Relaxed crystal structures

CrCoNiCuH4 (I-4m2), relaxed in r2SCAN:
{"group": "I-4m2", "cell": {"a": 3.757, "c": 7.76}, "sites": [["Cr", "2a", 0, 0, 0], ["Cu", "2b", 0, 0, 0.5], ["Co", "2c", 0, 0.5, 0.25], ["Ni", "2d", 0, 0.5, 0.75], ["H", "4e", 0, 0, 0.2414], ["H", "4f", 0, 0.5, 0.0305]]}

CrCoNiCuH4 (Cm), relaxed in r2SCAN:
{"group": "Cm", "cell": {"a": 4.6, "b": 2.761, "c": 8.911, "beta": 101.12}, "sites": [["Cr", "2a", 0, 0, 0], ["Co", "2a", 0.2445, 0, 0.7471], ["Ni", "2a", 0.759, 0, 0.2545], ["Cu", "2a", 0.5076, 0, 0.498], ["H", "2a", 0.1261, 0, 0.347], ["H", "2a", 0.3973, 0, 0.1453], ["H", "2a", 0.5965, 0, 0.8596], ["H", "2a", 0.8883, 0, 0.6413]]}
